Relaxed surfaces of TiSc3N4 (R-3m)

Miller indices refer to the conventional cell with roughly a = 3.1 Å, c = 30.6 Å. A slab's termination, or an adsorbate's site, needn't be the most stable one. Unless it was free, the lattice is the bulk crystal's, which may come from another functional.

A (01-18) slab (16 N, 12 Sc and 4 Ti atoms), relaxed in RPBE:
32
Lattice="3.155 0 0 0 12.6529 0 0 0 21.713" pbc="T T F"
Sc 1.577 1.624 7.492
N 0 3.233 7.467
Sc 1.577 11.051 7.524
N 0 12.632 7.461
Sc 1.577 4.816 7.568
N 0 6.449 7.602
N 0 9.366 7.556
Ti 1.577 7.892 7.77
Sc 0 0.031 9.695
N 1.577 1.627 9.681
Sc 0 3.234 9.714
N 1.577 4.842 9.743
N 1.577 7.875 9.729
N 1.577 11.08 9.71
Ti 0 6.315 9.807
Sc 0 9.516 9.786
Sc 1.577 1.629 11.927
Ti 1.577 4.83 11.906
N 0 0.065 12.002
N 0 3.27 11.983
N 0 6.303 11.97
Sc 1.577 7.911 11.999
N 0 9.518 12.032
Sc 1.577 11.114 12.018
Ti 0 3.253 13.943
N 1.577 4.696 14.111
Sc 0 6.329 14.145
Sc 0 0.094 14.189
N 1.577 1.779 14.157
N 1.577 7.912 14.246
Sc 0 9.521 14.221
N 1.577 11.166 14.252

A (01-18) slab with H added as an adsorbate (1 H, 32 N, 24 Sc and 8 Ti atoms), relaxed in RPBE with the first 32 atoms held:
65
Lattice="6.31 0 0 0 12.6529 0 0 0 21.713" pbc="T T F"
Sc 1.577 1.624 6.242
Sc 4.732 1.624 6.242
N 0 3.233 6.217
N 3.155 3.233 6.217
N 0 12.632 6.211
N 3.155 12.632 6.211
Sc 1.577 4.816 6.318
Sc 4.732 4.816 6.318
N 0 9.366 6.306
N 3.155 9.366 6.306
Sc 1.577 11.051 6.274
Sc 4.732 11.051 6.274
N 0 6.449 6.352
N 3.155 6.449 6.352
Ti 1.577 7.892 6.52
Ti 4.732 7.892 6.52
Sc 0 0.031 8.445
Sc 3.155 0.031 8.445
N 1.577 1.627 8.431
N 4.732 1.627 8.431
Sc 0 3.234 8.464
Sc 3.155 3.234 8.464
N 1.577 4.842 8.493
N 4.732 4.842 8.493
N 1.577 7.875 8.479
N 4.732 7.875 8.479
Sc 0 9.516 8.536
Sc 3.155 9.516 8.536
N 1.577 11.08 8.46
N 4.732 11.08 8.46
Ti 0 6.315 8.557
Ti 3.155 6.315 8.557
Ti 4.732 4.826 10.65
Sc 1.577 1.635 10.668
Sc 4.732 1.649 10.656
N 0 3.273 10.725
N 3.155 3.273 10.725
Ti 1.577 4.829 10.65
N 0.001 6.301 10.711
N 3.154 6.301 10.711
Sc 1.577 7.905 10.738
Sc 4.732 7.893 10.72
Sc 1.577 11.112 10.726
N 0.01 0.059 10.768
N 3.145 0.059 10.768
N 0.009 9.525 10.796
N 3.146 9.525 10.796
Sc 4.732 11.117 10.767
Ti 0.007 3.266 12.687
Ti 3.148 3.266 12.687
Sc 3.202 0.168 12.917
Sc 6.263 0.168 12.917
N 1.577 1.78 12.915
N 4.732 1.767 12.909
N 1.577 4.699 12.86
N 4.732 4.696 12.868
Sc 0.002 6.307 12.881
Sc 3.153 6.307 12.881
Sc 3.196 9.457 12.946
Sc 6.269 9.457 12.946
N 1.577 7.911 13.005
N 4.732 7.91 12.996
N 4.732 11.171 13.012
N 1.577 11.166 13.171
H 1.577 11.138 14.209

A (01-18) slab with H added as an adsorbate (1 H, 32 N, 24 Sc and 8 Ti atoms), relaxed in RPBE with the first 32 atoms held:
65
Lattice="6.31 0 0 0 12.6529 0 0 0 21.713" pbc="T T F"
Sc 1.577 1.624 6.242
Sc 4.732 1.624 6.242
N 0 3.233 6.217
N 3.155 3.233 6.217
N 0 12.632 6.211
N 3.155 12.632 6.211
Sc 1.577 4.816 6.318
Sc 4.732 4.816 6.318
N 0 9.366 6.306
N 3.155 9.366 6.306
Sc 1.577 11.051 6.274
Sc 4.732 11.051 6.274
N 0 6.449 6.352
N 3.155 6.449 6.352
Ti 1.577 7.892 6.52
Ti 4.732 7.892 6.52
Sc 0 0.031 8.445
Sc 3.155 0.031 8.445
N 1.577 1.627 8.431
N 4.732 1.627 8.431
Sc 0 3.234 8.464
Sc 3.155 3.234 8.464
N 1.577 4.842 8.493
N 4.732 4.842 8.493
N 1.577 7.875 8.479
N 4.732 7.875 8.479
Sc 0 9.516 8.536
Sc 3.155 9.516 8.536
N 1.577 11.08 8.46
N 4.732 11.08 8.46
Ti 0 6.315 8.557
Ti 3.155 6.315 8.557
Sc 1.56 1.648 10.689
Sc 4.75 1.648 10.689
N 0 3.285 10.7
N 3.155 3.265 10.734
Ti 1.54 4.792 10.681
Ti 4.77 4.792 10.681
N 0 6.287 10.728
N 3.155 6.3 10.693
Sc 1.572 7.904 10.743
Sc 4.738 7.904 10.743
N 0 0.06 10.755
N 3.155 0.067 10.761
N 0 9.51 10.78
N 3.155 9.514 10.778
Sc 1.579 11.115 10.767
Sc 4.731 11.115 10.767
Ti 3.155 3.308 12.693
N 1.63 4.707 12.807
N 4.68 4.707 12.807
Sc 3.155 0.096 12.938
N 1.555 1.767 12.919
N 4.755 1.767 12.919
Sc 0 6.292 12.911
Sc 3.155 6.343 12.879
Sc 0 0.048 12.956
Ti 0 3.136 12.954
N 1.573 7.904 12.988
N 4.737 7.904 12.988
Sc 0 9.492 12.969
Sc 3.155 9.517 12.967
N 1.58 11.159 12.999
N 4.73 11.159 12.999
H 0 3.478 14.7

A (01-18) slab with N added as an adsorbate (33 N, 24 Sc and 8 Ti atoms), relaxed in RPBE with the first 32 atoms held:
65
Lattice="6.31 0 0 0 12.6529 0 0 0 21.713" pbc="T T F"
Sc 1.577 1.624 6.242
Sc 4.732 1.624 6.242
N 0 3.233 6.217
N 3.155 3.233 6.217
N 0 12.632 6.211
N 3.155 12.632 6.211
Sc 1.577 4.816 6.318
Sc 4.732 4.816 6.318
N 0 9.366 6.306
N 3.155 9.366 6.306
Sc 1.577 11.051 6.274
Sc 4.732 11.051 6.274
N 0 6.449 6.352
N 3.155 6.449 6.352
Ti 1.577 7.892 6.52
Ti 4.732 7.892 6.52
Sc 0 0.031 8.445
Sc 3.155 0.031 8.445
N 1.577 1.627 8.431
N 4.732 1.627 8.431
Sc 0 3.234 8.464
Sc 3.155 3.234 8.464
N 1.577 4.842 8.493
N 4.732 4.842 8.493
N 1.577 7.875 8.479
N 4.732 7.875 8.479
Sc 0 9.516 8.536
Sc 3.155 9.516 8.536
N 1.577 11.08 8.46
N 4.732 11.08 8.46
Ti 0 6.315 8.557
Ti 3.155 6.315 8.557
Ti 4.762 4.826 10.635
N 6.303 0.059 10.729
Sc 1.553 1.64 10.706
Sc 4.747 1.633 10.682
N 0.001 3.285 10.72
N 3.166 3.284 10.722
Ti 1.55 4.816 10.681
N 0.005 6.298 10.721
N 3.156 6.306 10.71
Sc 1.578 7.907 10.738
Sc 4.736 7.909 10.744
N 3.155 0.053 10.754
N 3.155 9.514 10.774
N 6.309 9.516 10.783
Sc 1.573 11.118 10.773
Sc 4.744 11.12 10.772
Ti 3.248 3.321 12.67
N 1.588 1.739 12.832
N 1.607 4.716 12.83
Sc 3.173 0.039 12.94
N 4.636 1.794 12.852
Ti 6.284 3.164 12.853
N 4.734 4.691 12.879
Sc 0.008 6.314 12.895
Sc 3.151 6.348 12.89
Sc 0.005 0.087 13.022
N 1.58 7.909 12.993
N 4.737 7.91 12.991
Sc 0.004 9.503 12.972
Sc 3.154 9.512 12.966
N 1.579 11.147 12.998
N 4.718 11.161 13.01
N 0.902 1.869 14.053

A (01-18) slab with N added as an adsorbate (33 N, 24 Sc and 8 Ti atoms), relaxed in RPBE with the first 32 atoms held:
65
Lattice="6.31 0 0 0 12.6529 0 0 0 21.713" pbc="T T F"
Sc 1.577 1.624 6.242
Sc 4.732 1.624 6.242
N 0 3.233 6.217
N 3.155 3.233 6.217
N 0 12.632 6.211
N 3.155 12.632 6.211
Sc 1.577 4.816 6.318
Sc 4.732 4.816 6.318
N 0 9.366 6.306
N 3.155 9.366 6.306
Sc 1.577 11.051 6.274
Sc 4.732 11.051 6.274
N 0 6.449 6.352
N 3.155 6.449 6.352
Ti 1.577 7.892 6.52
Ti 4.732 7.892 6.52
Sc 0 0.031 8.445
Sc 3.155 0.031 8.445
N 1.577 1.627 8.431
N 4.732 1.627 8.431
Sc 0 3.234 8.464
Sc 3.155 3.234 8.464
N 1.577 4.842 8.493
N 4.732 4.842 8.493
N 1.577 7.875 8.479
N 4.732 7.875 8.479
Sc 0 9.516 8.536
Sc 3.155 9.516 8.536
N 1.577 11.08 8.46
N 4.732 11.08 8.46
Ti 0 6.315 8.557
Ti 3.155 6.315 8.557
Ti 4.732 4.816 10.649
Sc 4.732 1.65 10.694
Sc 1.577 1.65 10.7
N 3.17 3.278 10.735
N 6.295 3.278 10.735
Ti 1.577 4.81 10.698
N 0.001 6.298 10.708
N 3.154 6.298 10.708
Sc 1.577 7.903 10.723
Sc 4.732 7.908 10.737
N 3.16 0.054 10.755
N 6.305 0.054 10.755
N 3.156 9.514 10.776
N 6.309 9.514 10.776
Sc 1.577 11.111 10.76
Sc 4.732 11.108 10.751
N 1.577 1.705 12.794
Ti 3.161 3.245 12.806
Ti 6.304 3.245 12.806
N 1.577 4.789 12.778
Sc 3.185 0.034 12.944
Sc 6.28 0.034 12.944
N 4.732 1.767 12.921
N 4.732 4.675 12.879
Sc 0.003 6.331 12.88
Sc 3.152 6.331 12.88
N 1.577 7.916 12.991
N 4.732 7.918 12.985
Sc 0.005 9.493 12.96
Sc 3.15 9.493 12.96
N 1.577 11.158 13.004
N 4.732 11.16 12.994
N 1.577 2.395 13.993

A (01-18) slab with N added as an adsorbate (33 N, 24 Sc and 8 Ti atoms), relaxed in RPBE with the first 32 atoms held:
65
Lattice="6.31 0 0 0 12.6529 0 0 0 21.713" pbc="T T F"
Sc 1.577 1.624 6.242
Sc 4.732 1.624 6.242
N 0 3.233 6.217
N 3.155 3.233 6.217
N 0 12.632 6.211
N 3.155 12.632 6.211
Sc 1.577 4.816 6.318
Sc 4.732 4.816 6.318
N 0 9.366 6.306
N 3.155 9.366 6.306
Sc 1.577 11.051 6.274
Sc 4.732 11.051 6.274
N 0 6.449 6.352
N 3.155 6.449 6.352
Ti 1.577 7.892 6.52
Ti 4.732 7.892 6.52
Sc 0 0.031 8.445
Sc 3.155 0.031 8.445
N 1.577 1.627 8.431
N 4.732 1.627 8.431
Sc 0 3.234 8.464
Sc 3.155 3.234 8.464
N 1.577 4.842 8.493
N 4.732 4.842 8.493
N 1.577 7.875 8.479
N 4.732 7.875 8.479
Sc 0 9.516 8.536
Sc 3.155 9.516 8.536
N 1.577 11.08 8.46
N 4.732 11.08 8.46
Ti 0 6.315 8.557
Ti 3.155 6.315 8.557
Ti 1.578 4.838 10.649
Sc 1.578 1.63 10.675
Sc 4.732 1.625 10.678
N 0 3.275 10.734
N 3.155 3.275 10.734
Ti 4.732 4.845 10.657
N 3.168 6.296 10.714
N 6.297 6.296 10.714
Sc 1.577 7.94 10.742
N 3.156 0.072 10.759
N 6.309 0.072 10.758
Sc 4.732 7.924 10.779
N 3.165 9.535 10.755
N 6.299 9.535 10.755
Sc 1.578 11.105 10.789
Sc 4.732 11.095 10.798
Ti 0.005 3.268 12.689
Ti 3.151 3.268 12.689
N 1.577 7.941 12.735
Sc 0.001 0.107 12.946
Sc 3.154 0.107 12.946
N 1.577 1.789 12.904
N 4.732 1.793 12.904
N 1.577 4.706 12.851
N 4.732 4.722 12.86
Sc 0.006 6.352 12.967
Sc 3.149 6.353 12.969
N 4.733 7.926 12.985
N 1.577 11.183 13.001
N 4.733 11.165 13.03
Sc 0.007 9.531 13.067
Sc 3.147 9.53 13.068
N 1.58 7.919 14.109
